Relaxed structures from a DFT study of NH2 adsorbed on hydroxylated rutile SnO2(110), with 4.7 terminal OH and 4.7 bridging OH per nm²

They can include metastable forms and reference structures, such as a clean host or a free molecule. Learned potentials proposed many of the starting structures, and made any amorphous part.

A slab (H26NO108Sn48, net moment 1 μB), relaxed in r2SCAN+rVV10 with the first 90 atoms held:
183
Lattice="11.7086 0 0 4.0184 10.9974 0 0 0 32" pbc="T T F"
H 0.828 0.143 5.003
H 3.453 1.976 5.006
H 6.062 3.806 5
H 8.692 5.643 5.003
H 11.317 7.475 5.007
H 13.927 9.304 5.001
O 2.922 1.295 5.444
O 5.537 3.125 5.444
O 8.164 4.962 5.444
O 10.786 6.794 5.445
O 13.402 8.622 5.445
O 4.319 10.459 5.444
H 6.565 1.755 5.693
H 9.187 3.588 5.692
H 11.807 5.422 5.694
H 2.718 7.256 5.695
H 5.341 9.089 5.694
H 7.963 10.921 5.693
O 7.095 1.01 6.107
O 9.716 2.843 6.107
O 12.337 4.676 6.109
O 3.249 6.51 6.108
O 5.871 8.343 6.108
O 8.492 10.176 6.108
O 9.669 0.12 7.24
O 12.29 1.953 7.241
O 3.202 3.786 7.242
O 5.824 5.619 7.24
O 8.445 7.452 7.241
O 11.066 9.284 7.242
Sn 2.659 1.777 7.392
Sn 5.279 3.61 7.392
Sn 7.901 5.443 7.391
Sn 10.522 7.275 7.392
Sn 13.143 9.109 7.392
Sn 4.056 10.942 7.392
Sn 8.5 1.793 7.465
Sn 11.122 3.626 7.466
Sn 2.034 5.459 7.466
Sn 4.655 7.292 7.465
Sn 7.277 9.125 7.465
Sn 9.898 10.958 7.466
O 4.719 1.633 7.638
O 7.339 3.466 7.635
O 9.961 5.299 7.638
O 12.582 7.132 7.638
O 3.494 8.965 7.635
O 6.116 10.798 7.637
O 7.262 0.776 8.745
O 9.883 2.609 8.745
O 12.504 4.442 8.746
O 3.417 6.274 8.745
O 6.038 8.107 8.745
O 8.659 9.94 8.746
O 11.658 0.071 9.449
O 2.571 1.904 9.449
O 5.192 3.738 9.449
O 7.813 5.571 9.449
O 10.434 7.403 9.45
O 13.056 9.236 9.45
Sn 1.314 0.911 10.747
O 5.114 1.058 10.712
Sn 3.936 2.744 10.747
O 7.735 2.891 10.712
Sn 6.556 4.577 10.747
O 10.356 4.724 10.713
Sn 9.178 6.41 10.747
O 12.977 6.557 10.713
Sn 11.799 8.243 10.747
O 3.89 8.39 10.713
Sn 14.42 10.076 10.748
O 6.511 10.223 10.714
Sn 7.173 0.904 10.802
Sn 9.794 2.737 10.802
Sn 12.415 4.57 10.802
Sn 3.328 6.403 10.802
Sn 5.949 8.236 10.802
Sn 8.57 10.069 10.803
O 9.226 0.759 10.857
O 11.847 2.592 10.857
O 2.76 4.425 10.857
O 5.381 6.258 10.858
O 8.002 8.091 10.858
O 10.623 9.924 10.857
O 2.657 1.782 12.054
O 5.278 3.615 12.054
O 7.899 5.448 12.054
O 10.52 7.28 12.055
O 13.141 9.114 12.055
O 4.054 10.947 12.054
O 7.126 0.977 12.845
O 9.757 2.814 12.858
O 12.367 4.636 12.863
O 3.283 6.47 12.861
O 5.9 8.301 12.862
O 8.512 10.13 12.853
Sn 5.839 0.01 14.122
Sn 11.699 0.016 14.099
O 9.644 0.168 14.071
Sn 2.608 1.85 14.1
Sn 8.477 1.851 14.127
O 12.261 1.997 14.089
Sn 5.231 3.683 14.097
O 3.177 3.827 14.089
Sn 7.852 5.514 14.102
O 5.802 5.662 14.089
Sn 10.473 7.347 14.096
O 8.417 7.494 14.09
Sn 13.095 9.182 14.095
O 11.037 9.331 14.072
O 4.668 1.696 14.211
O 7.292 3.528 14.216
Sn 11.088 3.68 14.169
O 9.908 5.362 14.219
Sn 13.709 5.511 14.161
O 12.53 7.197 14.214
Sn 4.623 7.345 14.168
O 3.444 9.031 14.215
Sn 7.237 9.174 14.16
O 6.065 10.863 14.217
O 7.2 0.876 15.427
O 9.797 2.701 15.494
O 12.439 4.518 15.482
O 3.368 6.346 15.472
O 5.989 8.201 15.488
O 8.6 10.047 15.467
O 11.619 0.142 16.182
O 2.543 1.948 16.188
O 5.175 3.774 16.18
O 7.784 5.597 16.198
O 10.389 7.458 16.172
O 13.007 9.315 16.166
O 12.933 6.611 17.287
O 3.847 8.445 17.29
Sn 7.156 0.919 17.426
O 5.112 1.138 17.405
Sn 3.902 2.805 17.45
O 10.291 4.768 17.375
Sn 11.784 8.274 17.431
Sn 14.4 10.104 17.444
O 6.493 10.298 17.386
Sn 1.282 0.959 17.459
Sn 9.749 2.786 17.544
O 7.656 2.907 17.519
Sn 6.51 4.631 17.464
Sn 12.367 4.641 17.527
Sn 3.287 6.466 17.519
Sn 9.15 6.463 17.451
Sn 5.905 8.309 17.542
Sn 8.537 10.132 17.502
O 10.61 9.949 17.634
O 9.191 0.774 17.685
O 11.823 2.628 17.736
O 2.726 4.462 17.666
O 5.365 6.307 17.675
O 7.989 8.14 17.712
O 2.683 1.768 18.841
O 5.218 3.691 18.829
O 10.555 7.256 18.821
O 13.175 9.064 18.812
O 4.08 10.908 18.831
O 7.909 5.443 18.851
H 11.093 6.521 19.233
H 13.706 8.316 19.219
H 4.608 10.155 19.237
H 3.202 1.052 19.275
H 8.42 4.763 19.332
H 5.697 3.081 19.463
O 12.17 5.16 19.491
O 3.022 6.938 19.476
O 5.6 8.756 19.497
O 8.499 10.645 19.515
O 9.476 3.047 19.563
H 5.917 0.33 19.721
O 6.853 0.743 19.652
H 2.459 6.263 19.884
H 5.02 8.081 19.881
H 11.678 4.483 19.97
H 10.144 2.563 20.06
H 8.178 9.921 20.067
H 7.752 2.395 20.16
N 6.798 2.032 20.325
H 6.754 1.789 21.313

A slab (H26NO108Sn48, net moment 1 μB), relaxed in r2SCAN+rVV10 with the first 90 atoms held:
183
Lattice="11.7086 0 0 4.0184 10.9974 0 0 0 32" pbc="T T F"
H 0.828 0.143 5.003
H 3.453 1.976 5.006
H 6.062 3.806 5
H 8.692 5.643 5.003
H 11.317 7.475 5.007
H 13.927 9.304 5.001
O 2.922 1.295 5.444
O 5.537 3.125 5.444
O 8.164 4.962 5.444
O 10.786 6.794 5.445
O 13.402 8.622 5.445
O 4.319 10.459 5.444
H 6.565 1.755 5.693
H 9.187 3.588 5.692
H 11.807 5.422 5.694
H 2.718 7.256 5.695
H 5.341 9.089 5.694
H 7.963 10.921 5.693
O 7.095 1.01 6.107
O 9.716 2.843 6.107
O 12.337 4.676 6.109
O 3.249 6.51 6.108
O 5.871 8.343 6.108
O 8.492 10.176 6.108
O 9.669 0.12 7.24
O 12.29 1.953 7.241
O 3.202 3.786 7.242
O 5.824 5.619 7.24
O 8.445 7.452 7.241
O 11.066 9.284 7.242
Sn 2.659 1.777 7.392
Sn 5.279 3.61 7.392
Sn 7.901 5.443 7.391
Sn 10.522 7.275 7.392
Sn 13.143 9.109 7.392
Sn 4.056 10.942 7.392
Sn 8.5 1.793 7.465
Sn 11.122 3.626 7.466
Sn 2.034 5.459 7.466
Sn 4.655 7.292 7.465
Sn 7.277 9.125 7.465
Sn 9.898 10.958 7.466
O 4.719 1.633 7.638
O 7.339 3.466 7.635
O 9.961 5.299 7.638
O 12.582 7.132 7.638
O 3.494 8.965 7.635
O 6.116 10.798 7.637
O 7.262 0.776 8.745
O 9.883 2.609 8.745
O 12.504 4.442 8.746
O 3.417 6.274 8.745
O 6.038 8.107 8.745
O 8.659 9.94 8.746
O 11.658 0.071 9.449
O 2.571 1.904 9.449
O 5.192 3.738 9.449
O 7.813 5.571 9.449
O 10.434 7.403 9.45
O 13.056 9.236 9.45
Sn 1.314 0.911 10.747
O 5.114 1.058 10.712
Sn 3.936 2.744 10.747
O 7.735 2.891 10.712
Sn 6.556 4.577 10.747
O 10.356 4.724 10.713
Sn 9.178 6.41 10.747
O 12.977 6.557 10.713
Sn 11.799 8.243 10.747
O 3.89 8.39 10.713
Sn 14.42 10.076 10.748
O 6.511 10.223 10.714
Sn 7.173 0.904 10.802
Sn 9.794 2.737 10.802
Sn 12.415 4.57 10.802
Sn 3.328 6.403 10.802
Sn 5.949 8.236 10.802
Sn 8.57 10.069 10.803
O 9.226 0.759 10.857
O 11.847 2.592 10.857
O 2.76 4.425 10.857
O 5.381 6.258 10.858
O 8.002 8.091 10.858
O 10.623 9.924 10.857
O 2.657 1.782 12.054
O 5.278 3.615 12.054
O 7.899 5.448 12.054
O 10.52 7.28 12.055
O 13.141 9.114 12.055
O 4.054 10.947 12.054
O 3.281 6.476 12.843
O 7.129 0.97 12.861
O 9.745 2.8 12.864
O 12.355 4.63 12.852
O 5.916 8.312 12.858
O 8.524 10.132 12.864
Sn 11.7 0.014 14.1
O 9.647 0.16 14.088
Sn 2.611 1.845 14.096
O 12.264 1.995 14.082
Sn 5.234 3.68 14.095
O 3.176 3.829 14.07
Sn 7.854 5.511 14.099
Sn 13.703 5.503 14.115
O 5.799 5.662 14.07
Sn 4.635 7.349 14.124
Sn 10.474 7.345 14.098
O 8.418 7.492 14.089
Sn 13.097 9.18 14.098
O 11.045 9.322 14.09
Sn 5.848 0.009 14.16
O 4.669 1.697 14.219
Sn 8.469 1.843 14.17
O 7.29 3.528 14.216
Sn 11.083 3.671 14.164
O 9.911 5.359 14.219
O 12.535 7.191 14.214
O 3.447 9.024 14.216
Sn 7.246 9.176 14.179
O 6.066 10.858 14.215
O 3.359 6.36 15.417
O 7.215 0.845 15.476
O 9.833 2.698 15.493
O 12.451 4.542 15.469
O 5.956 8.183 15.494
O 8.61 10.015 15.48
O 11.625 0.114 16.186
O 2.518 1.969 16.172
O 5.147 3.815 16.174
O 7.77 5.631 16.182
O 10.41 7.436 16.183
O 13.037 9.275 16.188
O 5.073 1.11 17.293
O 7.688 2.945 17.302
O 6.459 10.271 17.315
Sn 3.918 2.768 17.427
Sn 6.534 4.609 17.45
O 10.344 4.793 17.39
Sn 3.302 6.435 17.407
O 12.967 6.627 17.411
Sn 11.759 8.297 17.439
Sn 1.291 0.95 17.457
Sn 7.132 0.967 17.524
Sn 9.751 2.804 17.548
Sn 12.389 4.617 17.504
Sn 9.144 6.45 17.458
O 3.808 8.405 17.454
Sn 8.525 10.132 17.528
Sn 14.39 10.131 17.458
Sn 5.91 8.295 17.55
O 9.207 0.796 17.693
O 11.836 2.629 17.716
O 2.763 4.457 17.656
O 5.332 6.276 17.734
O 7.987 8.12 17.684
O 10.6 9.959 17.684
O 2.701 1.746 18.821
O 5.296 3.579 18.839
O 7.928 5.399 18.828
O 10.548 7.264 18.837
O 13.11 9.147 18.848
O 4.089 10.896 18.836
H 3.234 0.997 19.227
H 5.83 2.823 19.235
H 8.456 4.647 19.236
H 11.057 6.551 19.28
H 4.611 10.16 19.258
H 13.579 8.48 19.373
O 6.85 1.45 19.48
O 9.455 3.254 19.502
O 12.361 5.095 19.523
O 5.712 8.749 19.516
O 8.264 10.611 19.484
O 2.816 6.506 19.62
H 13.741 5.845 19.726
H 6.31 0.766 19.902
H 8.883 2.578 19.894
H 7.704 9.936 19.896
H 5.334 7.996 19.997
H 12.016 4.372 20.062
H 4.252 5.24 20.162
N 3.933 6.16 20.479
H 3.514 6.035 21.398

A slab (H26NO108Sn48, net moment 1 μB), relaxed in r2SCAN+rVV10 with the first 90 atoms held:
183
Lattice="11.7086 0 0 4.0184 10.9974 0 0 0 32" pbc="T T F"
H 0.828 0.143 5.003
H 3.453 1.976 5.006
H 6.062 3.806 5
H 8.692 5.643 5.003
H 11.317 7.475 5.007
H 13.927 9.304 5.001
O 2.922 1.295 5.444
O 5.537 3.125 5.444
O 8.164 4.962 5.444
O 10.786 6.794 5.445
O 13.402 8.622 5.445
O 4.319 10.459 5.444
H 6.565 1.755 5.693
H 9.187 3.588 5.692
H 11.807 5.422 5.694
H 2.718 7.256 5.695
H 5.341 9.089 5.694
H 7.963 10.921 5.693
O 7.095 1.01 6.107
O 9.716 2.843 6.107
O 12.337 4.676 6.109
O 3.249 6.51 6.108
O 5.871 8.343 6.108
O 8.492 10.176 6.108
O 9.669 0.12 7.24
O 12.29 1.953 7.241
O 3.202 3.786 7.242
O 5.824 5.619 7.24
O 8.445 7.452 7.241
O 11.066 9.284 7.242
Sn 2.659 1.777 7.392
Sn 5.279 3.61 7.392
Sn 7.901 5.443 7.391
Sn 10.522 7.275 7.392
Sn 13.143 9.109 7.392
Sn 4.056 10.942 7.392
Sn 8.5 1.793 7.465
Sn 11.122 3.626 7.466
Sn 2.034 5.459 7.466
Sn 4.655 7.292 7.465
Sn 7.277 9.125 7.465
Sn 9.898 10.958 7.466
O 4.719 1.633 7.638
O 7.339 3.466 7.635
O 9.961 5.299 7.638
O 12.582 7.132 7.638
O 3.494 8.965 7.635
O 6.116 10.798 7.637
O 7.262 0.776 8.745
O 9.883 2.609 8.745
O 12.504 4.442 8.746
O 3.417 6.274 8.745
O 6.038 8.107 8.745
O 8.659 9.94 8.746
O 11.658 0.071 9.449
O 2.571 1.904 9.449
O 5.192 3.738 9.449
O 7.813 5.571 9.449
O 10.434 7.403 9.45
O 13.056 9.236 9.45
Sn 1.314 0.911 10.747
O 5.114 1.058 10.712
Sn 3.936 2.744 10.747
O 7.735 2.891 10.712
Sn 6.556 4.577 10.747
O 10.356 4.724 10.713
Sn 9.178 6.41 10.747
O 12.977 6.557 10.713
Sn 11.799 8.243 10.747
O 3.89 8.39 10.713
Sn 14.42 10.076 10.748
O 6.511 10.223 10.714
Sn 7.173 0.904 10.802
Sn 9.794 2.737 10.802
Sn 12.415 4.57 10.802
Sn 3.328 6.403 10.802
Sn 5.949 8.236 10.802
Sn 8.57 10.069 10.803
O 9.226 0.759 10.857
O 11.847 2.592 10.857
O 2.76 4.425 10.857
O 5.381 6.258 10.858
O 8.002 8.091 10.858
O 10.623 9.924 10.857
O 2.657 1.782 12.054
O 5.278 3.615 12.054
O 7.899 5.448 12.054
O 10.52 7.28 12.055
O 13.141 9.114 12.055
O 4.054 10.947 12.054
O 7.118 0.985 12.849
O 9.745 2.817 12.853
O 12.375 4.631 12.854
O 3.288 6.465 12.858
O 5.908 8.297 12.866
O 8.508 10.139 12.86
Sn 5.84 0.009 14.131
Sn 11.692 0.014 14.094
O 9.639 0.164 14.059
Sn 2.605 1.842 14.086
Sn 8.474 1.849 14.134
O 12.259 1.993 14.071
Sn 5.237 3.682 14.12
O 3.188 3.824 14.126
Sn 7.853 5.519 14.104
O 5.797 5.654 14.105
Sn 10.476 7.349 14.092
O 8.419 7.5 14.087
Sn 13.094 9.183 14.095
O 11.039 9.332 14.065
O 4.67 1.703 14.241
O 7.288 3.53 14.238
Sn 11.086 3.678 14.157
O 9.908 5.365 14.21
Sn 13.71 5.512 14.151
O 12.534 7.199 14.211
Sn 4.625 7.346 14.16
O 3.441 9.027 14.215
Sn 7.239 9.175 14.177
O 6.058 10.855 14.211
O 7.207 0.857 15.436
O 9.82 2.678 15.473
O 12.437 4.531 15.451
O 3.369 6.355 15.463
O 5.981 8.185 15.496
O 8.603 10.055 15.483
O 11.59 0.117 16.173
O 2.507 1.905 16.156
O 7.782 5.642 16.191
O 10.394 7.498 16.164
O 13.002 9.328 16.178
O 5.19 3.782 16.301
O 10.3 4.787 17.282
O 12.926 6.636 17.294
O 3.841 8.432 17.343
Sn 1.244 0.929 17.444
Sn 7.155 0.953 17.44
O 5.095 1.172 17.404
Sn 3.819 2.776 17.402
O 7.71 2.92 17.382
Sn 9.174 6.486 17.438
Sn 11.772 8.299 17.44
O 6.471 10.279 17.354
Sn 9.773 2.797 17.525
Sn 6.599 4.644 17.511
Sn 12.342 4.655 17.491
Sn 3.274 6.462 17.496
Sn 14.388 10.104 17.46
Sn 8.525 10.153 17.526
O 2.678 4.456 17.573
Sn 5.913 8.289 17.552
O 9.195 0.785 17.736
O 11.831 2.627 17.655
O 5.36 6.273 17.735
O 7.998 8.153 17.708
O 10.609 9.986 17.689
O 2.607 1.704 18.821
O 8.022 5.474 18.839
O 10.573 7.265 18.818
O 13.168 9.069 18.841
O 4.064 10.889 18.833
H 3.146 0.966 19.212
H 11.104 6.522 19.224
H 4.601 10.146 19.242
O 5.973 3.744 19.324
H 8.532 4.748 19.283
H 13.676 8.343 19.271
N 4.568 3.593 19.353
O 9.617 3.304 19.491
O 12.136 5.11 19.464
O 3.047 6.659 19.502
O 5.648 8.773 19.506
O 8.4 10.697 19.509
O 6.807 1.204 19.6
H 6.532 2.165 19.637
H 4.141 4.501 19.58
H 6.008 0.651 19.785
H 2.271 6.139 19.769
H 11.56 4.447 19.874
H 9.35 2.559 20.042
H 5.149 8.075 19.953
H 8.009 9.991 20.041
H 4.334 2.96 20.117

A slab (H26NO108Sn48, net moment 1 μB), relaxed in r2SCAN+rVV10 with the first 90 atoms held:
183
Lattice="11.7086 0 0 4.0184 10.9974 0 0 0 32" pbc="T T F"
H 0.828 0.143 5.003
H 3.453 1.976 5.006
H 6.062 3.806 5
H 8.692 5.643 5.003
H 11.317 7.475 5.007
H 13.927 9.304 5.001
O 2.922 1.295 5.444
O 5.537 3.125 5.444
O 8.164 4.962 5.444
O 10.786 6.794 5.445
O 13.402 8.622 5.445
O 4.319 10.459 5.444
H 6.565 1.755 5.693
H 9.187 3.588 5.692
H 11.807 5.422 5.694
H 2.718 7.256 5.695
H 5.341 9.089 5.694
H 7.963 10.921 5.693
O 7.095 1.01 6.107
O 9.716 2.843 6.107
O 12.337 4.676 6.109
O 3.249 6.51 6.108
O 5.871 8.343 6.108
O 8.492 10.176 6.108
O 9.669 0.12 7.24
O 12.29 1.953 7.241
O 3.202 3.786 7.242
O 5.824 5.619 7.24
O 8.445 7.452 7.241
O 11.066 9.284 7.242
Sn 2.659 1.777 7.392
Sn 5.279 3.61 7.392
Sn 7.901 5.443 7.391
Sn 10.522 7.275 7.392
Sn 13.143 9.109 7.392
Sn 4.056 10.942 7.392
Sn 8.5 1.793 7.465
Sn 11.122 3.626 7.466
Sn 2.034 5.459 7.466
Sn 4.655 7.292 7.465
Sn 7.277 9.125 7.465
Sn 9.898 10.958 7.466
O 4.719 1.633 7.638
O 7.339 3.466 7.635
O 9.961 5.299 7.638
O 12.582 7.132 7.638
O 3.494 8.965 7.635
O 6.116 10.798 7.637
O 7.262 0.776 8.745
O 9.883 2.609 8.745
O 12.504 4.442 8.746
O 3.417 6.274 8.745
O 6.038 8.107 8.745
O 8.659 9.94 8.746
O 11.658 0.071 9.449
O 2.571 1.904 9.449
O 5.192 3.738 9.449
O 7.813 5.571 9.449
O 10.434 7.403 9.45
O 13.056 9.236 9.45
Sn 1.314 0.911 10.747
O 5.114 1.058 10.712
Sn 3.936 2.744 10.747
O 7.735 2.891 10.712
Sn 6.556 4.577 10.747
O 10.356 4.724 10.713
Sn 9.178 6.41 10.747
O 12.977 6.557 10.713
Sn 11.799 8.243 10.747
O 3.89 8.39 10.713
Sn 14.42 10.076 10.748
O 6.511 10.223 10.714
Sn 7.173 0.904 10.802
Sn 9.794 2.737 10.802
Sn 12.415 4.57 10.802
Sn 3.328 6.403 10.802
Sn 5.949 8.236 10.802
Sn 8.57 10.069 10.803
O 9.226 0.759 10.857
O 11.847 2.592 10.857
O 2.76 4.425 10.857
O 5.381 6.258 10.858
O 8.002 8.091 10.858
O 10.623 9.924 10.857
O 2.657 1.782 12.054
O 5.278 3.615 12.054
O 7.899 5.448 12.054
O 10.52 7.28 12.055
O 13.141 9.114 12.055
O 4.054 10.947 12.054
O 7.124 0.975 12.848
O 9.755 2.811 12.856
O 12.37 4.638 12.861
O 3.282 6.47 12.861
O 5.902 8.302 12.863
O 8.512 10.13 12.856
Sn 5.838 0.007 14.127
Sn 11.699 0.016 14.096
O 9.642 0.167 14.074
Sn 2.609 1.848 14.097
Sn 8.474 1.851 14.132
O 12.263 1.997 14.083
Sn 5.232 3.682 14.098
O 3.179 3.826 14.089
Sn 7.852 5.516 14.1
O 5.799 5.66 14.088
Sn 10.473 7.346 14.099
O 8.418 7.497 14.088
Sn 13.094 9.18 14.095
O 11.037 9.328 14.075
O 4.669 1.695 14.219
O 7.291 3.528 14.214
Sn 11.09 3.68 14.161
O 9.909 5.362 14.218
Sn 13.71 5.511 14.162
O 12.529 7.196 14.219
Sn 4.622 7.344 14.165
O 3.442 9.03 14.216
Sn 7.239 9.175 14.167
O 6.065 10.862 14.214
O 7.198 0.865 15.435
O 9.806 2.704 15.483
O 12.444 4.514 15.479
O 3.364 6.351 15.475
O 5.987 8.192 15.486
O 8.603 10.05 15.48
O 11.62 0.14 16.172
O 2.541 1.945 16.183
O 5.172 3.772 16.187
O 7.78 5.608 16.188
O 10.381 7.463 16.182
O 13.003 9.313 16.17
O 12.921 6.612 17.298
O 3.844 8.447 17.297
Sn 7.155 0.93 17.435
Sn 3.897 2.797 17.442
O 7.662 2.924 17.43
O 10.313 4.784 17.375
Sn 11.776 8.276 17.433
Sn 14.401 10.11 17.434
O 6.481 10.292 17.351
Sn 1.276 0.955 17.452
O 5.112 1.132 17.461
Sn 9.747 2.801 17.527
Sn 6.516 4.63 17.461
Sn 12.376 4.635 17.523
Sn 3.282 6.469 17.522
Sn 9.142 6.456 17.456
Sn 5.903 8.305 17.536
Sn 8.53 10.127 17.524
O 9.213 0.785 17.669
O 11.816 2.626 17.733
O 2.736 4.461 17.658
O 5.358 6.3 17.689
O 7.983 8.132 17.709
O 10.602 9.947 17.681
O 2.667 1.771 18.838
O 5.22 3.668 18.84
O 7.914 5.414 18.84
O 10.54 7.263 18.837
O 13.16 9.088 18.824
O 4.081 10.901 18.824
H 13.698 8.338 19.224
H 4.611 10.152 19.231
H 3.174 1.03 19.254
H 8.418 4.672 19.262
H 11.031 6.558 19.314
H 5.58 3.013 19.471
O 9.334 3.098 19.518
O 12.232 5.071 19.51
O 2.99 6.95 19.474
O 5.633 8.772 19.494
O 8.328 10.6 19.523
N 7.271 1.023 19.68
H 2.378 6.295 19.844
H 7.969 1.752 19.904
H 5.088 8.09 19.913
H 10.136 3.26 20.026
H 7.849 9.911 20.004
H 7.615 0.135 20.053
H 5.415 0.671 20.113
H 12.435 4.315 20.07
O 6.079 1.38 20.374

A slab (H26NO108Sn48, net moment 1 μB), relaxed in r2SCAN+rVV10 with the first 90 atoms held:
183
Lattice="11.7086 0 0 4.0184 10.9974 0 0 0 32" pbc="T T F"
H 0.828 0.143 5.003
H 3.453 1.976 5.006
H 6.062 3.806 5
H 8.692 5.643 5.003
H 11.317 7.475 5.007
H 13.927 9.304 5.001
O 2.922 1.295 5.444
O 5.537 3.125 5.444
O 8.164 4.962 5.444
O 10.786 6.794 5.445
O 13.402 8.622 5.445
O 4.319 10.459 5.444
H 6.565 1.755 5.693
H 9.187 3.588 5.692
H 11.807 5.422 5.694
H 2.718 7.256 5.695
H 5.341 9.089 5.694
H 7.963 10.921 5.693
O 7.095 1.01 6.107
O 9.716 2.843 6.107
O 12.337 4.676 6.109
O 3.249 6.51 6.108
O 5.871 8.343 6.108
O 8.492 10.176 6.108
O 9.669 0.12 7.24
O 12.29 1.953 7.241
O 3.202 3.786 7.242
O 5.824 5.619 7.24
O 8.445 7.452 7.241
O 11.066 9.284 7.242
Sn 2.659 1.777 7.392
Sn 5.279 3.61 7.392
Sn 7.901 5.443 7.391
Sn 10.522 7.275 7.392
Sn 13.143 9.109 7.392
Sn 4.056 10.942 7.392
Sn 8.5 1.793 7.465
Sn 11.122 3.626 7.466
Sn 2.034 5.459 7.466
Sn 4.655 7.292 7.465
Sn 7.277 9.125 7.465
Sn 9.898 10.958 7.466
O 4.719 1.633 7.638
O 7.339 3.466 7.635
O 9.961 5.299 7.638
O 12.582 7.132 7.638
O 3.494 8.965 7.635
O 6.116 10.798 7.637
O 7.262 0.776 8.745
O 9.883 2.609 8.745
O 12.504 4.442 8.746
O 3.417 6.274 8.745
O 6.038 8.107 8.745
O 8.659 9.94 8.746
O 11.658 0.071 9.449
O 2.571 1.904 9.449
O 5.192 3.738 9.449
O 7.813 5.571 9.449
O 10.434 7.403 9.45
O 13.056 9.236 9.45
Sn 1.314 0.911 10.747
O 5.114 1.058 10.712
Sn 3.936 2.744 10.747
O 7.735 2.891 10.712
Sn 6.556 4.577 10.747
O 10.356 4.724 10.713
Sn 9.178 6.41 10.747
O 12.977 6.557 10.713
Sn 11.799 8.243 10.747
O 3.89 8.39 10.713
Sn 14.42 10.076 10.748
O 6.511 10.223 10.714
Sn 7.173 0.904 10.802
Sn 9.794 2.737 10.802
Sn 12.415 4.57 10.802
Sn 3.328 6.403 10.802
Sn 5.949 8.236 10.802
Sn 8.57 10.069 10.803
O 9.226 0.759 10.857
O 11.847 2.592 10.857
O 2.76 4.425 10.857
O 5.381 6.258 10.858
O 8.002 8.091 10.858
O 10.623 9.924 10.857
O 2.657 1.782 12.054
O 5.278 3.615 12.054
O 7.899 5.448 12.054
O 10.52 7.28 12.055
O 13.141 9.114 12.055
O 4.054 10.947 12.054
O 7.121 0.974 12.848
O 9.744 2.81 12.847
O 12.363 4.642 12.847
O 3.279 6.475 12.847
O 5.901 8.308 12.849
O 8.522 10.14 12.851
O 9.644 0.165 14.044
O 12.263 1.998 14.042
O 3.174 3.83 14.043
O 5.797 5.665 14.044
O 8.418 7.495 14.046
O 11.038 9.329 14.046
Sn 11.696 0.02 14.101
Sn 2.607 1.852 14.102
Sn 5.228 3.686 14.099
Sn 7.85 5.518 14.099
Sn 10.471 7.351 14.099
Sn 13.092 9.185 14.099
Sn 5.843 0.013 14.163
O 4.665 1.699 14.187
Sn 8.466 1.846 14.15
O 7.287 3.532 14.19
Sn 11.087 3.678 14.155
O 9.909 5.364 14.191
Sn 13.707 5.511 14.15
O 12.53 7.197 14.19
Sn 4.622 7.346 14.154
O 3.443 9.031 14.188
Sn 7.244 9.177 14.157
O 6.064 10.863 14.193
O 7.218 0.851 15.449
O 3.364 6.346 15.446
O 9.832 2.682 15.452
O 12.452 4.518 15.453
O 5.987 8.185 15.456
O 8.603 10.01 15.461
O 11.613 0.148 16.16
O 2.513 1.978 16.16
O 5.138 3.818 16.153
O 7.762 5.645 16.158
O 10.385 7.475 16.155
O 13.005 9.309 16.154
O 5.066 1.128 17.214
O 3.83 8.449 17.243
O 7.688 2.959 17.265
O 10.305 4.786 17.267
O 12.927 6.619 17.273
O 6.462 10.28 17.303
Sn 1.284 0.959 17.45
Sn 3.905 2.789 17.433
Sn 6.521 4.626 17.434
Sn 9.145 6.461 17.428
Sn 11.766 8.294 17.434
Sn 14.386 10.127 17.43
Sn 7.119 0.979 17.504
Sn 9.745 2.809 17.508
Sn 12.366 4.641 17.511
Sn 3.278 6.472 17.497
Sn 5.894 8.308 17.513
Sn 8.525 10.149 17.526
O 5.353 6.296 17.65
O 10.606 9.964 17.639
O 9.198 0.803 17.665
O 11.821 2.633 17.67
O 2.734 4.466 17.663
O 7.972 8.132 17.683
O 2.699 1.736 18.798
O 5.312 3.572 18.791
O 7.93 5.419 18.805
O 10.547 7.241 18.794
O 13.171 9.077 18.793
O 4.077 10.904 18.798
H 3.236 0.994 19.218
H 5.848 2.816 19.192
H 8.462 4.665 19.205
H 11.08 6.493 19.203
H 13.701 8.335 19.206
H 4.595 10.149 19.212
O 6.818 1.448 19.447
O 8.363 10.717 19.445
O 9.479 3.299 19.458
O 12.102 5.123 19.459
O 3.045 6.963 19.453
O 5.516 8.701 19.464
H 6.197 0.795 19.814
H 4.869 8.046 19.776
H 8.961 2.615 19.905
H 11.57 4.441 19.894
H 2.539 6.278 19.912
H 8.163 9.953 20.046
H 7.865 7.525 20.476
N 7.785 8.447 20.914
H 7.067 8.335 21.632
